Relaxed structures from a DFT study of acetylacetone (enol) adsorbed on bare cubic TaN(100), distorted

They can include metastable forms and reference structures, such as a clean host or a free molecule. Learned potentials proposed many of the starting structures, and made any amorphous part.

A slab (48 N and 48 Ta atoms), relaxed in rev-vdW-DF2 with the first 32 atoms held:
96
Lattice="12.4534 0 0 0 12.4534 0 0 0 26.0936" pbc="T T F"
N 0 0 5.018
N 3.113 0 5.018
N 6.226 0 5.018
N 9.339 0 5.018
Ta 1.557 1.557 5.018
Ta 4.67 1.557 5.018
Ta 7.783 1.557 5.018
Ta 10.897 1.557 5.018
N 0 3.113 5.018
N 3.113 3.113 5.018
N 6.226 3.113 5.018
N 9.339 3.113 5.018
Ta 1.557 4.67 5.018
Ta 4.67 4.67 5.018
Ta 7.783 4.67 5.018
Ta 10.897 4.67 5.018
N 0 6.226 5.018
N 3.113 6.226 5.018
N 6.226 6.226 5.018
N 9.339 6.226 5.018
Ta 1.557 7.783 5.018
Ta 4.67 7.783 5.018
Ta 7.783 7.783 5.018
Ta 10.897 7.783 5.018
N 0 9.339 5.018
N 3.113 9.339 5.018
N 6.226 9.339 5.018
N 9.339 9.339 5.018
Ta 1.557 10.897 5.018
Ta 4.67 10.897 5.018
Ta 7.783 10.897 5.018
Ta 10.897 10.897 5.018
Ta 2.953 -0.001 7.166
Ta 9.17 0 7.17
N 4.655 1.381 7.16
N 10.878 1.379 7.156
N 1.571 1.731 7.158
N 7.801 1.734 7.154
Ta 3.272 3.114 7.165
Ta 9.507 3.114 7.169
N 1.571 4.496 7.158
N 7.801 4.492 7.154
N 4.655 4.845 7.161
N 10.879 4.848 7.157
Ta 2.953 6.228 7.167
Ta 9.17 6.227 7.17
N 4.656 7.609 7.16
N 10.879 7.605 7.156
N 1.57 7.959 7.158
N 7.8 7.96 7.154
Ta 3.272 9.34 7.166
Ta 9.508 9.34 7.169
N 1.57 10.722 7.158
N 7.801 10.719 7.154
N 4.656 11.072 7.16
N 10.879 11.075 7.156
Ta 0.114 0 7.256
Ta 6.348 0 7.25
Ta 6.114 3.113 7.257
Ta 12.334 3.113 7.253
Ta 0.114 6.227 7.256
Ta 6.347 6.226 7.25
Ta 6.114 9.34 7.257
Ta 12.334 9.34 7.253
Ta 1.472 1.512 9.267
Ta 7.701 1.536 9.265
Ta 4.759 1.615 9.27
Ta 10.982 1.594 9.267
Ta 4.759 4.614 9.27
Ta 10.982 4.633 9.268
Ta 1.474 4.715 9.266
Ta 7.702 4.691 9.265
Ta 1.472 7.741 9.267
Ta 4.756 7.84 9.27
Ta 7.701 7.764 9.265
Ta 10.98 7.819 9.267
Ta 4.756 10.841 9.27
Ta 1.471 10.94 9.267
Ta 7.7 10.917 9.265
Ta 10.98 10.86 9.267
N 3.105 0 9.418
N 9.324 0 9.421
N 3.121 3.114 9.426
N 9.355 3.114 9.433
N 3.106 6.227 9.419
N 9.325 6.227 9.421
N 3.119 9.34 9.428
N 9.354 9.34 9.434
N 6.189 0 9.66
N 12.411 -0.001 9.693
N 0.042 3.114 9.683
N 6.27 3.114 9.72
N 6.19 6.228 9.661
N 12.412 6.227 9.694
N 0.039 9.34 9.684
N 6.267 9.341 9.719
